Relaxed structures from a DFT study of these cases:
- an O vacancy near the interface of amorphous SiO2 on amorphous InGaZnO4
- an O vacancy with added 2 H near the interface of amorphous SiO2 on amorphous InGaZnO4

They can include metastable forms and reference structures, such as a clean host or a free molecule. Learned potentials proposed many of the starting structures, and made any amorphous part.

A periodic cell (Ga20H2In20O149Si35Zn20, charge +2), relaxed in r2SCAN:
246
Lattice="11 0 0 0 11 0 0 0 26.3236" pbc="T T T"
O 6.884 4.587 0.008
O 4.768 10.326 0.049
Si 9.34 10.128 0.104
O 7.647 10.015 0.177
O 6.739 1.934 0.448
O 9.796 0.591 0.468
Zn 0.475 5.825 0.547
O 1.563 7.519 0.521
Zn 8.857 2.181 0.593
O 4.654 3.796 0.604
Ga 6.29 0.191 0.726
O 2.17 2.548 0.732
O 2.123 10.463 0.829
In 5.41 5.848 0.934
O 9.577 6.061 0.999
O 6.665 7.51 1.135
O 10.021 9.075 1.168
In 8.65 7.608 1.888
Ga 0.913 8.772 1.887
Zn 3.014 3.917 1.973
In 1.903 1.052 2.192
O 9.063 3.293 2.156
O 1.084 4.787 2.179
O 6.035 10.823 2.49
O 4.294 5.465 2.691
Zn 4.598 9.429 2.677
Ga 10.704 3.67 2.834
O 2.703 8.503 2.835
O 10.959 7.551 3.112
O 5.984 2.892 3.175
O 0.717 10.292 3.16
O 0.477 2.084 3.337
Zn 7.848 2.564 3.417
O 3.501 10.977 3.363
O 3.145 2.585 3.464
Zn 3.649 7.039 3.746
O 8.146 8.571 3.66
Ga 5.539 4.56 3.788
Zn 0.816 5.97 3.84
Zn 7.435 10.336 3.799
O 6.996 5.682 3.906
In 5.033 1.254 4.025
Ga 2.24 9.873 4.15
O 8.542 0.906 4.168
O 5.109 8.283 4.26
O 10.368 4.611 4.465
In 10.621 0.648 4.604
Zn 6.825 7.462 4.832
In 9.939 8.226 4.809
O 2.39 6.185 4.96
Ga 2.512 2.22 5.166
In 8.398 4.985 5.345
O 6.229 10.941 5.27
O 1.691 0.579 5.436
O 4.762 4.611 5.466
O 7.302 3.202 5.568
O 2.546 9.054 5.725
O 10.145 9.987 5.788
O 4.195 1.883 5.942
O 8.578 6.988 5.875
Zn 5.069 9.407 5.927
O 10.137 1.921 6.247
Zn 10.858 3.723 6.233
O 0.173 7.108 6.168
In 7.937 1.238 6.279
O 1.854 3.58 6.306
Ga 3.134 4.983 6.255
Ga 1.908 7.535 6.521
Ga 5.656 3.524 6.729
O 6.168 7.995 6.913
O 9.455 4.795 7.268
In 1.993 10.527 7.285
O 3.106 6.413 7.44
O 6.153 1.844 7.532
Ga 9.943 6.67 7.508
O 4.206 10.178 7.521
Ga 4.513 1.005 7.687
O 6.563 4.923 7.685
Zn 9.87 9.958 7.702
O 7.885 10.658 7.813
O 4.035 3.942 7.94
Zn 5.31 6.535 7.995
Ga 7.418 8.812 7.988
Zn 10.476 1.753 8.25
O 1.608 8.64 8.229
O 8.585 2.189 8.348
O 9.158 8.196 8.288
O 2.752 1.306 8.353
O 0.285 0.01 8.451
Ga 2.439 3.122 8.496
Ga 7.98 3.969 8.528
O 0.31 6.197 8.82
O 0.614 3.299 8.869
Ga 7.045 1.178 9.171
In 2.206 7.001 9.432
O 4.371 7.543 9.45
O 5.102 0.653 9.612
In 4.72 9.574 9.644
Ga 10.745 4.715 9.71
O 6.76 8.896 9.717
O 6.767 3.075 9.826
Zn 5.035 3.924 9.931
O 8.898 4.907 9.867
Zn 0.847 9.625 9.962
O 3.209 3.152 10.32
O 6.031 5.646 10.663
O 2.822 10.101 10.68
O 7.653 0.486 10.806
In 3.087 1.135 10.808
O 3.136 5.81 10.875
O 10.246 10.254 10.866
In 8.323 9.45 10.982
Ga 7.812 5.734 11.133
Ga 4.685 6.749 11.221
O 1.285 8.03 11.175
O 9.681 2.45 11.401
O 0.342 4.939 11.483
Zn 2.233 4.264 11.577
O 8.678 7.292 11.564
In 7.649 2.417 11.679
Ga 10.519 0.852 11.777
O 1.234 1.527 11.874
O 4.717 8.53 11.959
O 5.608 2.652 12.194
O 7.809 4.474 12.541
In 0.286 6.813 12.543
Zn 10.044 3.949 12.632
In 2.64 8.958 12.633
O 3.555 1.16 12.945
O 7.477 9.35 13.098
O 4.7 5.867 13.272
Ga 5.637 9.511 13.26
O 9.908 0.022 13.418
O 5.96 0.329 13.4
Si 5.025 1.664 13.395
O 2.549 4.212 13.503
O 2.229 6.898 13.53
Zn 8.508 7.69 13.461
O 10.324 8.351 13.629
In 6.022 4.224 13.657
O 9.903 5.697 13.816
O 1.349 10.08 13.782
Zn 7.924 0.15 13.921
In 1.825 2.068 13.874
O 10.822 2.802 14.038
Si 3.186 5.651 13.979
O 8.219 2.058 14.066
Si 10.802 9.828 14.124
H 6.055 6.87 14.213
O 4.212 9.251 14.437
O 6.959 7.046 14.568
O 5.1 2.638 14.656
Si 9.522 2.478 14.963
Si 9.623 5.412 15.401
O 3.497 5.671 15.573
O 9.164 3.892 15.685
O 6.516 4.833 15.668
O 10.335 9.881 15.695
O 2.178 1.847 15.824
Si 7.425 6.192 15.955
Si 4.245 9.695 16.023
O 9.934 1.442 16.125
O 5.469 10.746 16.139
O 10.976 5.747 16.196
H 5.912 4.357 16.297
O 7.951 10.845 16.406
O 2.901 10.385 16.564
Si 9.579 10.953 16.635
O 4.681 8.422 16.904
Si 2.519 0.911 17.06
O 4.544 3.834 17.111
Si 3.571 5.147 17.1
Si 6.565 0.26 17.199
O 6.842 6.912 17.255
O 6.349 1.855 17.402
O 2.069 4.888 17.632
Si 0.57 5.527 17.685
O 3.789 1.459 17.939
Si 5.418 7.415 17.918
Si 4.981 2.528 17.992
O 1.297 0.842 18.111
O 4.388 6.178 18.05
O 9.945 10.731 18.177
O 0.624 7.021 18.29
O 10.567 4.583 18.525
O 6.484 10.545 18.643
Si 10.976 0.69 19.008
O 10.158 2.071 19.213
O 5.873 8.096 19.306
O 5.349 3.055 19.472
O 2.644 8.131 19.584
Si 1.2 7.41 19.739
Si 10.355 3.564 19.774
Si 5.927 9.639 19.869
O 4.389 9.968 20.256
O 0.349 0.056 20.431
O 3.134 4.021 20.425
O 0.212 8.427 20.508
O 1.379 6.045 20.567
O 0.67 3.533 20.695
Si 4.704 3.851 20.718
O 9.101 4.052 20.688
Si 3.38 8.852 20.846
O 5.289 5.358 20.875
Si 1.794 4.589 21.107
O 6.771 9.847 21.215
Si 0.662 9.76 21.334
O 4.109 7.686 21.714
O 2.239 9.616 21.697
O 4.938 3.022 22.077
Si 5.057 6.426 22.076
Si 8.826 3.975 22.286
O 6.525 6.98 22.405
O 7.52 3.081 22.567
O 1.955 4.732 22.697
O 10.869 9.866 22.713
O 8.938 8.08 22.846
Si 6.792 10.399 22.766
O 6.09 0.853 22.88
Si 6.104 2.449 23.037
O 10.164 3.425 23.003
O 8.588 5.445 22.985
O 8.371 10.649 23.075
Si 7.899 6.911 23.214
O 4.4 5.603 23.337
Si 9.472 9.52 23.405
O 6.135 9.375 23.807
Si 2.95 5.09 23.907
O 5.769 2.888 24.561
Si 10.579 3.46 24.574
O 2.378 6.377 24.727
O 0.755 2.383 24.824
O 2.994 3.732 24.803
O 7.611 6.943 24.822
O 9.726 9.484 24.991
O 3.002 0.955 25.138
O 2.836 9.121 25.077
O 10.911 4.957 25.159
O 9.142 3.196 25.325
Si 2.262 2.404 25.435
In 8.717 5.29 25.648
In 6.213 8.484 25.622
Si 2.764 7.61 25.709
Si 3.163 10.506 25.899
Si 5.956 3.245 26.126
O 4.32 7.323 26.189

A periodic cell (Ga20H2In20O149Si35Zn20, charge +2), relaxed in r2SCAN:
246
Lattice="11 0 0 0 11 0 0 0 26.3236" pbc="T T T"
O 6.889 4.598 0.011
Si 9.324 10.145 0.11
O 4.736 10.34 0.099
O 7.631 10.028 0.199
O 6.725 1.948 0.417
O 9.78 0.61 0.463
Zn 0.472 5.84 0.541
O 1.567 7.527 0.52
Zn 8.845 2.206 0.566
O 4.65 3.811 0.583
Ga 6.276 0.211 0.727
O 2.166 2.562 0.733
O 2.082 10.468 0.831
In 5.414 5.859 0.923
O 9.574 6.072 1.001
O 6.674 7.517 1.132
O 10.019 9.1 1.176
In 8.657 7.625 1.894
Ga 0.917 8.801 1.872
Zn 3.021 3.93 1.964
In 1.894 1.067 2.195
O 9.072 3.286 2.157
O 1.084 4.798 2.178
O 6.043 10.861 2.502
O 4.308 5.473 2.688
Zn 4.6 9.458 2.654
Ga 10.709 3.678 2.835
O 2.71 8.525 2.826
O 10.964 7.572 3.105
O 6.004 2.906 3.188
O 0.72 10.31 3.176
O 3.497 0.003 3.358
O 0.489 2.101 3.36
Zn 7.863 2.546 3.415
O 3.162 2.615 3.477
Zn 3.665 7.06 3.723
O 8.155 8.592 3.672
Ga 5.549 4.574 3.791
Zn 0.818 5.989 3.83
Zn 7.426 10.35 3.819
O 7.008 5.692 3.917
In 5.036 1.272 4.026
Ga 2.249 9.881 4.146
O 8.55 0.908 4.21
O 5.118 8.309 4.243
O 10.376 4.614 4.472
In 10.636 0.663 4.634
Zn 6.83 7.474 4.832
In 9.954 8.25 4.808
O 2.404 6.207 4.938
Ga 2.534 2.247 5.176
In 8.409 4.985 5.348
O 6.215 10.962 5.288
O 1.715 0.612 5.453
O 4.782 4.64 5.478
O 7.3 3.211 5.602
O 2.566 9.072 5.727
O 10.242 9.982 5.821
O 8.598 6.99 5.867
Zn 5.054 9.413 5.925
O 4.225 1.925 5.962
O 0.188 7.101 6.148
Zn 10.872 3.736 6.24
Ga 3.144 5.02 6.231
In 7.929 1.253 6.316
O 10.143 1.939 6.275
O 1.878 3.606 6.328
Ga 1.911 7.553 6.514
Ga 5.662 3.534 6.738
O 6.176 8 6.895
O 9.462 4.804 7.288
In 1.984 10.544 7.287
O 3.098 6.424 7.434
Ga 9.945 6.687 7.483
O 4.205 10.201 7.529
O 6.158 1.871 7.602
Ga 4.526 1.019 7.696
O 6.572 4.913 7.736
Zn 9.878 9.974 7.73
O 7.92 10.659 7.796
O 4.06 3.963 7.972
Zn 5.359 6.559 8.037
Ga 7.43 8.832 7.959
O 1.613 8.647 8.222
Zn 10.472 1.769 8.27
O 9.159 8.194 8.272
O 2.76 1.33 8.362
O 8.575 2.197 8.38
O 0.297 0.032 8.487
Ga 2.447 3.155 8.491
Ga 8.001 3.976 8.564
O 0.321 6.236 8.809
O 0.624 3.314 8.875
Ga 7.034 1.244 9.27
In 2.239 6.992 9.425
O 4.371 7.572 9.443
In 4.712 9.589 9.648
O 5.089 0.665 9.651
Ga 10.776 4.758 9.689
O 6.739 8.91 9.675
O 6.792 3.103 9.942
Zn 5.056 3.981 9.865
O 8.93 4.896 9.915
Zn 0.829 9.527 9.929
O 3.227 3.145 10.328
O 6.056 5.708 10.563
In 3.047 1.123 10.732
O 2.774 10.083 10.671
O 3.226 5.817 10.836
O 10.18 10.085 10.775
O 7.663 0.512 10.878
In 8.223 9.42 11.021
Ga 7.802 5.796 11.078
Ga 4.736 6.778 11.245
O 1.287 7.967 11.193
O 9.672 2.329 11.275
O 0.494 4.903 11.434
Ga 10.39 0.67 11.631
O 8.635 7.323 11.572
Zn 2.509 4.293 11.683
O 1.121 1.444 11.842
In 7.679 2.472 11.826
O 4.741 8.567 11.947
Zn 0.015 3.264 12.266
O 5.645 2.716 12.389
O 7.669 4.624 12.615
In 0.306 6.717 12.586
In 2.644 8.95 12.608
O 3.55 1.063 12.846
H 8.469 4.866 13.148
O 7.495 9.342 13.129
O 4.729 5.96 13.276
Ga 5.653 9.461 13.323
O 5.957 0.293 13.402
Si 4.982 1.595 13.421
O 9.871 10.97 13.352
Zn 8.539 7.657 13.51
O 2.602 4.362 13.556
O 2.23 7.019 13.575
O 10.393 8.342 13.594
O 9.749 5.792 13.791
O 1.328 10.176 13.79
Zn 7.892 0.147 13.997
In 1.751 1.369 13.961
O 8.299 2.069 13.986
O 10.989 2.626 14.042
In 5.747 4.163 14.028
Si 3.218 5.787 14.02
Si 10.762 9.816 14.109
H 6.128 6.865 14.213
O 4.183 9.226 14.448
O 6.951 7.188 14.649
O 4.894 2.422 14.771
Si 9.609 2.482 14.898
Si 9.595 5.467 15.402
O 9.296 3.895 15.588
O 3.571 5.787 15.599
O 6.564 4.844 15.708
O 10.302 9.886 15.671
O 2.135 1.644 15.882
Si 7.404 6.166 15.962
O 9.934 1.435 16.081
O 10.981 5.83 16.139
Si 4.262 9.601 16.061
O 5.464 10.679 16.137
O 7.93 10.875 16.352
O 2.912 10.244 16.645
Si 9.555 10.968 16.621
O 4.742 8.331 16.904
O 4.298 3.736 17.092
Si 3.597 5.172 17.108
Si 6.539 0.258 17.188
Si 2.545 0.774 17.153
O 6.952 6.925 17.306
O 6.314 1.846 17.36
O 2.064 5.06 17.618
Si 0.545 5.611 17.644
Si 4.937 2.529 17.939
Si 5.509 7.355 17.941
O 3.83 1.347 17.973
O 4.494 6.108 18.088
O 1.333 0.719 18.216
O 9.917 10.748 18.159
O 0.51 7.087 18.3
O 10.572 4.607 18.461
O 6.512 10.533 18.628
Si 10.951 0.679 19.028
O 10.184 2.096 19.15
O 5.902 8.085 19.329
O 5.334 3.088 19.41
O 2.593 8.149 19.554
Si 10.371 3.592 19.713
Si 1.145 7.439 19.733
Si 5.933 9.636 19.855
O 4.383 9.961 20.204
O 3.143 4.082 20.414
O 0.223 0.072 20.486
O 0.18 8.448 20.538
O 0.681 3.552 20.644
O 9.12 4.065 20.646
O 1.341 6.07 20.553
Si 4.718 3.88 20.667
Si 3.356 8.866 20.8
O 5.322 5.377 20.86
Si 1.787 4.62 21.081
O 6.748 9.872 21.218
Si 0.637 9.779 21.355
O 4.076 7.694 21.675
O 2.231 9.662 21.65
O 4.956 3.039 22.024
Si 5.041 6.446 22.046
Si 8.835 3.997 22.241
O 6.493 7.026 22.414
O 7.537 3.092 22.531
O 1.93 4.749 22.679
O 8.925 8.098 22.838
O 10.892 9.855 22.767
Si 6.792 10.427 22.764
O 6.097 0.881 22.885
O 8.572 5.467 22.932
Si 6.113 2.481 23.001
O 10.17 3.461 22.981
O 8.378 10.665 23.059
Si 7.884 6.925 23.188
O 4.378 5.616 23.303
Si 9.465 9.529 23.41
O 6.138 9.42 23.828
Si 2.936 5.101 23.881
O 5.777 2.942 24.524
Si 10.572 3.486 24.554
O 2.377 6.383 24.724
O 0.741 2.404 24.825
O 2.982 3.741 24.785
O 7.607 6.944 24.803
O 9.685 9.482 25.003
O 2.985 0.963 25.149
O 2.832 9.131 25.083
O 10.902 4.981 25.151
O 9.133 3.221 25.303
Si 2.25 2.42 25.43
In 8.715 5.313 25.639
In 6.227 8.489 25.615
Si 2.766 7.615 25.704
Si 3.142 10.514 25.911
Si 5.952 3.266 26.096
O 4.324 7.334 26.183

A periodic cell (Ga20H2In20O149Si35Zn20, charge +2), relaxed in r2SCAN:
246
Lattice="11 0 0 0 11 0 0 0 26.3236" pbc="T T T"
Si 9.326 10.116 0.127
O 4.749 10.317 0.087
O 7.634 10.005 0.204
O 6.737 1.928 0.402
O 9.786 0.58 0.484
O 1.561 7.505 0.51
Zn 8.855 2.181 0.57
O 4.657 3.777 0.565
Zn 0.462 5.814 0.559
Ga 6.287 0.196 0.724
O 2.163 2.538 0.719
O 2.093 10.447 0.807
In 5.42 5.83 0.894
O 9.556 6.047 0.985
O 6.649 7.506 1.154
O 10.014 9.066 1.191
Zn 3.033 3.904 1.943
In 8.638 7.596 1.889
Ga 0.925 8.759 1.874
In 1.894 1.034 2.175
O 9.093 3.24 2.174
O 1.091 4.765 2.184
O 6.062 10.839 2.496
Zn 4.618 9.424 2.641
O 4.331 5.443 2.666
Ga 10.729 3.637 2.849
O 2.725 8.491 2.816
O 10.992 7.511 3.089
O 0.738 10.283 3.146
O 6.048 2.881 3.186
O 3.509 10.974 3.317
O 0.521 2.071 3.39
Zn 7.894 2.479 3.428
O 3.191 2.59 3.441
Zn 3.694 7.03 3.709
O 8.187 8.572 3.685
Ga 5.578 4.552 3.767
Zn 7.414 10.314 3.838
O 7.041 5.668 3.908
Zn 0.844 5.939 3.857
In 5.036 1.252 3.987
Ga 2.264 9.861 4.128
O 8.578 0.846 4.237
O 5.151 8.278 4.223
O 10.392 4.556 4.493
In 10.66 0.621 4.652
Zn 6.853 7.446 4.83
In 9.996 8.199 4.787
O 2.446 6.175 4.936
Ga 2.542 2.241 5.136
In 8.435 4.955 5.332
O 6.188 10.954 5.275
O 1.76 0.593 5.42
O 4.803 4.623 5.447
O 7.314 3.185 5.632
O 2.655 9.05 5.699
O 10.569 9.864 5.796
O 4.247 1.929 5.926
O 8.637 6.963 5.865
Zn 5.053 9.381 5.911
O 0.241 7.019 6.117
Ga 3.174 4.984 6.249
In 7.916 1.223 6.345
O 10.124 1.857 6.326
O 1.87 3.583 6.287
Zn 10.865 3.651 6.276
Ga 1.96 7.533 6.468
Ga 5.655 3.505 6.705
O 6.208 7.97 6.872
In 1.971 10.503 7.245
O 9.453 4.77 7.296
O 3.203 6.451 7.4
Ga 10.008 6.633 7.467
O 4.248 10.161 7.544
O 8.106 10.497 7.534
Ga 4.502 0.982 7.631
O 6.128 1.846 7.625
Zn 9.985 9.853 7.646
O 6.505 4.894 7.759
O 3.995 3.939 7.897
Ga 7.509 8.773 7.901
Zn 5.322 6.611 8.008
O 1.615 8.609 8.173
O 2.75 1.263 8.284
Zn 10.376 1.666 8.34
O 9.223 8.107 8.297
O 8.494 2.203 8.445
Ga 2.418 3.066 8.443
O 0.302 10.972 8.508
Ga 7.967 4.01 8.566
O 0.591 3.225 8.811
O 0.404 6.153 8.769
Ga 6.852 1.436 9.385
In 2.301 6.985 9.378
O 4.388 7.626 9.482
Ga 10.793 4.679 9.621
O 6.841 8.99 9.629
O 5.05 0.693 9.681
In 4.783 9.613 9.67
Zn 4.962 4.174 9.759
O 8.964 4.869 9.91
Zn 0.907 9.561 9.935
O 6.693 3.239 10.007
O 3.197 3.07 10.255
O 3.442 5.622 10.569
O 6.228 5.924 10.551
O 2.818 10.062 10.69
In 3.09 1.097 10.79
O 7.632 0.622 10.857
In 8.322 9.601 10.926
O 10.329 10.155 10.936
Ga 7.948 5.886 11.077
O 1.367 7.955 11.142
O 9.789 2.314 11.323
Ga 4.779 6.756 11.274
O 0.496 4.904 11.367
Zn 2.454 4.304 11.515
O 9.014 7.32 11.57
Ga 10.618 0.731 11.816
In 7.803 2.553 11.829
O 1.264 1.626 12.014
O 4.805 8.467 12.076
In 0.122 6.788 12.331
Zn 0.003 3.365 12.385
O 5.831 2.528 12.547
O 7.711 4.668 12.566
In 2.737 8.953 12.68
O 3.65 0.909 12.83
O 7.642 9.406 12.933
O 4.492 5.722 13.088
H 8.453 4.904 13.17
Si 5.055 1.401 13.487
O 2.421 4.176 13.451
O 2.07 6.866 13.471
Zn 8.493 7.709 13.472
O 9.962 10.991 13.46
Ga 5.827 9.091 13.588
O 5.982 0.094 13.707
O 9.696 5.947 13.801
O 1.444 10.169 13.797
Zn 7.939 0.164 13.917
Si 3.05 5.646 13.921
In 2.157 2.028 14.05
O 8.338 2.089 13.983
In 5.648 4.122 13.961
O 10.517 8.38 13.996
O 10.974 2.774 14.164
Si 10.945 10.012 14.294
O 6.817 7.591 14.499
O 4.14 9.143 14.51
O 4.576 2.398 14.674
H 10.775 7.845 14.771
Si 9.569 2.597 14.959
Si 9.378 5.609 15.399
O 6.394 5.096 15.496
O 3.437 5.629 15.486
O 9.111 4.029 15.553
Si 7.141 6.49 15.709
O 10.474 10.108 15.838
O 1.945 1.827 16.008
Si 4.111 9.608 16.091
O 9.798 1.605 16.211
O 10.755 5.991 16.186
O 5.422 10.535 16.263
O 7.925 10.859 16.393
O 2.784 10.396 16.532
Si 9.523 0.104 16.716
Si 3.495 5.114 17.038
O 4.326 8.349 17.049
O 4.243 3.697 17.055
O 6.693 7.13 17.121
Si 6.518 0.2 17.222
Si 2.436 0.866 17.181
O 6.236 1.794 17.323
O 1.937 5.029 17.501
Si 0.452 5.665 17.628
Si 4.887 2.508 17.934
Si 5.294 7.39 17.912
O 3.755 1.355 18.006
O 4.38 6.056 18.022
O 1.262 0.749 18.281
O 0.557 7.13 18.298
O 9.822 10.842 18.262
O 10.491 4.68 18.48
O 6.533 10.531 18.691
Si 10.893 0.739 19.116
O 10.133 2.161 19.224
O 5.78 8.069 19.307
O 5.323 3.104 19.377
O 2.625 8.194 19.584
Si 10.322 3.669 19.742
Si 1.181 7.478 19.737
Si 5.923 9.604 19.876
O 4.402 9.999 20.284
O 3.12 4.051 20.392
O 1.386 6.107 20.549
O 0.2 8.485 20.527
O 0.188 0.119 20.565
O 0.647 3.621 20.644
Si 4.7 3.88 20.645
O 9.088 4.152 20.692
O 5.267 5.391 20.842
Si 3.366 8.899 20.851
Si 1.791 4.643 21.071
O 6.775 9.774 21.228
Si 0.633 9.801 21.383
O 4.071 7.711 21.724
O 2.227 9.694 21.683
O 4.963 3.033 21.995
Si 5.028 6.444 22.054
Si 8.823 3.998 22.283
O 6.499 6.986 22.405
O 7.536 3.072 22.538
O 1.942 4.751 22.668
O 6.098 0.85 22.814
O 10.892 9.82 22.796
Si 6.793 10.388 22.753
O 8.923 8.067 22.859
Si 6.106 2.446 22.973
O 10.169 3.448 22.988
O 8.553 5.439 23.044
O 8.375 10.635 23.073
Si 7.863 6.917 23.225
O 4.387 5.6 23.313
Si 9.462 9.501 23.43
O 6.126 9.405 23.83
Si 2.939 5.086 23.88
O 5.758 2.876 24.504
Si 10.583 3.457 24.559
O 2.375 6.365 24.717
O 0.75 2.369 24.808
O 2.981 3.721 24.774
O 7.576 6.958 24.834
O 9.686 9.454 25.02
O 3.003 0.944 25.134
O 2.842 9.109 25.069
O 10.918 4.947 25.16
O 9.145 3.19 25.308
Si 2.258 2.394 25.417
In 8.719 5.293 25.608
In 6.202 8.489 25.63
Si 2.763 7.596 25.697
Si 3.153 10.493 25.895
Si 5.953 3.233 26.067
O 4.318 7.312 26.18
O 6.883 4.574 26.277

A periodic cell (Ga20H2In20O149Si35Zn20, charge +2), relaxed in r2SCAN:
246
Lattice="11 0 0 0 11 0 0 0 26.3236" pbc="T T T"
Si 9.325 10.108 0.127
O 4.746 10.304 0.086
O 7.633 9.993 0.215
O 6.732 1.915 0.39
O 9.786 0.572 0.483
O 1.568 7.489 0.506
Zn 8.851 2.171 0.561
O 4.655 3.764 0.551
Zn 0.464 5.803 0.555
Ga 6.281 0.184 0.723
O 2.157 2.526 0.713
O 2.088 10.432 0.804
In 5.42 5.815 0.889
O 9.559 6.033 0.987
O 6.655 7.486 1.146
O 10.019 9.054 1.183
Zn 3.026 3.894 1.938
In 8.642 7.587 1.883
Ga 0.929 8.752 1.868
In 1.883 1.024 2.171
O 9.086 3.233 2.164
O 1.085 4.753 2.183
O 6.051 10.834 2.496
Zn 4.608 9.42 2.647
O 4.322 5.436 2.659
Ga 10.719 3.631 2.847
O 2.722 8.485 2.818
O 10.992 7.502 3.083
O 0.733 10.278 3.139
O 6.038 2.877 3.181
O 3.499 10.97 3.319
O 0.511 2.065 3.389
Zn 7.885 2.476 3.419
O 3.179 2.584 3.438
Zn 3.689 7.022 3.712
O 8.184 8.572 3.673
Ga 5.567 4.548 3.764
Zn 7.409 10.312 3.835
O 7.029 5.664 3.904
Zn 0.839 5.929 3.855
In 5.026 1.25 3.986
Ga 2.253 9.858 4.131
O 8.569 0.846 4.231
O 5.148 8.272 4.229
O 10.381 4.548 4.493
In 10.647 0.617 4.651
Zn 6.851 7.447 4.826
In 9.988 8.184 4.779
O 2.437 6.171 4.937
Ga 2.527 2.238 5.133
In 8.424 4.958 5.33
O 6.183 10.955 5.276
O 1.745 0.589 5.421
O 4.785 4.62 5.441
O 7.302 3.187 5.629
O 2.656 9.046 5.697
O 10.574 9.851 5.777
O 4.232 1.925 5.919
O 8.619 6.968 5.859
Zn 5.05 9.381 5.916
O 0.229 7.007 6.117
In 7.898 1.224 6.343
O 10.098 1.853 6.328
O 1.853 3.579 6.289
Zn 10.845 3.647 6.284
Ga 3.161 4.983 6.255
Ga 1.947 7.533 6.47
Ga 5.649 3.519 6.701
O 6.203 7.986 6.895
In 1.969 10.496 7.246
O 9.432 4.776 7.295
O 3.195 6.453 7.404
Ga 10.01 6.625 7.481
O 4.245 10.169 7.545
O 8.127 10.498 7.521
Ga 4.488 0.993 7.625
O 6.115 1.863 7.621
Zn 9.996 9.826 7.622
O 6.49 4.915 7.745
O 3.973 3.934 7.889
Ga 7.51 8.786 7.915
Zn 5.309 6.623 8.015
O 1.586 8.604 8.157
O 2.735 1.262 8.275
Zn 10.345 1.653 8.334
O 9.219 8.1 8.306
Ga 2.388 3.06 8.431
O 8.475 2.239 8.476
O 0.287 10.966 8.495
Ga 7.951 4.05 8.571
O 0.56 3.212 8.809
O 0.398 6.128 8.773
Ga 6.809 1.511 9.395
In 2.276 7.003 9.382
O 4.368 7.646 9.483
O 6.859 9.055 9.646
O 5.039 0.716 9.679
Ga 10.783 4.659 9.652
In 4.779 9.631 9.667
Zn 4.899 4.19 9.756
O 8.951 4.902 9.92
O 6.648 3.303 10.02
Zn 0.874 9.635 9.964
O 3.168 3.072 10.244
O 6.245 6.013 10.536
O 3.429 5.621 10.57
O 2.806 10.07 10.653
In 3.074 1.102 10.796
O 7.621 0.733 10.865
In 8.329 9.761 10.904
O 10.322 10.332 10.972
Ga 7.945 5.922 11.094
O 1.337 8.008 11.125
Ga 4.764 6.775 11.264
O 0.499 4.938 11.367
O 9.807 2.489 11.53
Zn 2.39 4.282 11.504
O 9.051 7.295 11.67
Ga 10.636 0.883 11.945
In 7.783 2.613 11.858
O 1.33 1.61 12.063
O 4.79 8.498 12.063
In 0.142 6.822 12.329
O 5.819 2.522 12.575
O 7.648 4.715 12.581
Zn 10.754 3.758 12.701
In 2.736 9.003 12.659
O 3.682 0.785 12.801
O 7.593 9.489 12.88
O 4.471 5.737 13.071
H 8.41 4.904 13.172
Zn 8.454 7.846 13.44
Si 5.022 1.383 13.481
O 2.357 4.226 13.455
O 2.072 6.914 13.466
O 9.935 10.973 13.522
Ga 5.799 9.14 13.569
O 9.94 5.557 13.719
O 5.98 0.122 13.799
O 1.392 10.071 13.829
Si 3.03 5.677 13.908
Zn 7.927 0.199 13.975
In 2.142 2.056 14.041
In 5.578 4.128 13.957
O 10.421 8.303 14.044
O 8.316 2.11 14.066
O 10.96 2.692 14.236
Si 10.899 9.957 14.332
O 6.838 7.611 14.462
O 4.136 9.146 14.509
O 4.439 2.414 14.604
H 10.687 7.792 14.838
Si 9.562 2.545 15.053
Si 9.467 5.516 15.322
O 6.449 5.082 15.437
O 3.464 5.63 15.465
Si 7.201 6.474 15.628
O 9.155 3.98 15.689
O 10.443 10.024 15.882
O 1.932 1.728 15.987
Si 4.114 9.566 16.101
O 10.784 6 16.157
O 9.794 1.531 16.281
O 5.402 10.514 16.299
O 7.911 10.813 16.418
O 2.781 10.315 16.587
Si 9.508 0.029 16.767
O 4.23 3.672 17.019
Si 3.525 5.114 17.02
O 4.384 8.277 17.004
O 6.78 7.092 17.065
Si 6.506 0.186 17.236
Si 2.425 0.806 17.183
O 6.218 1.781 17.301
O 1.97 5.072 17.495
Si 0.464 5.664 17.612
Si 4.866 2.489 17.916
Si 5.38 7.348 17.868
O 3.738 1.336 17.997
O 4.47 6.01 17.993
O 1.251 0.7 18.285
O 0.517 7.121 18.3
O 9.813 10.782 18.314
O 10.527 4.644 18.449
O 6.542 10.545 18.714
Si 10.891 0.707 19.134
O 10.135 2.133 19.219
O 5.853 8.046 19.257
O 5.301 3.092 19.355
O 2.608 8.146 19.57
Si 10.342 3.645 19.721
Si 1.15 7.463 19.736
Si 5.939 9.572 19.864
O 4.405 9.937 20.241
O 3.133 4.096 20.39
O 0.188 8.49 20.523
O 0.203 0.12 20.594
O 0.67 3.588 20.622
Si 4.708 3.872 20.634
O 1.33 6.093 20.558
O 9.113 4.143 20.671
O 5.319 5.364 20.842
Si 3.365 8.853 20.826
Si 1.783 4.638 21.068
O 6.767 9.741 21.23
Si 0.645 9.788 21.392
O 4.077 7.668 21.693
O 2.241 9.659 21.669
O 4.96 3.006 21.975
Si 5.043 6.415 22.047
Si 8.83 3.989 22.26
O 6.497 6.983 22.419
O 7.537 3.067 22.507
O 1.93 4.737 22.666
Si 6.806 10.374 22.746
O 6.114 0.838 22.8
O 10.914 9.796 22.811
O 8.932 8.055 22.852
Si 6.113 2.435 22.954
O 10.17 3.436 22.975
O 8.558 5.428 23.018
O 8.392 10.622 23.044
Si 7.874 6.904 23.219
O 4.385 5.57 23.295
Si 9.471 9.488 23.424
O 6.146 9.405 23.839
Si 2.937 5.068 23.872
O 5.767 2.868 24.485
Si 10.58 3.445 24.548
O 2.382 6.35 24.71
O 0.746 2.355 24.8
O 2.979 3.703 24.765
O 7.594 6.943 24.83
O 9.674 9.448 25.017
O 2.999 0.929 25.131
O 2.843 9.095 25.065
O 10.916 4.933 25.156
O 9.141 3.176 25.295
Si 2.253 2.379 25.412
In 8.721 5.278 25.611
In 6.213 8.473 25.629
Si 2.768 7.581 25.692
Si 3.151 10.479 25.892
Si 5.951 3.221 26.053
O 4.325 7.298 26.171
O 6.882 4.561 26.27
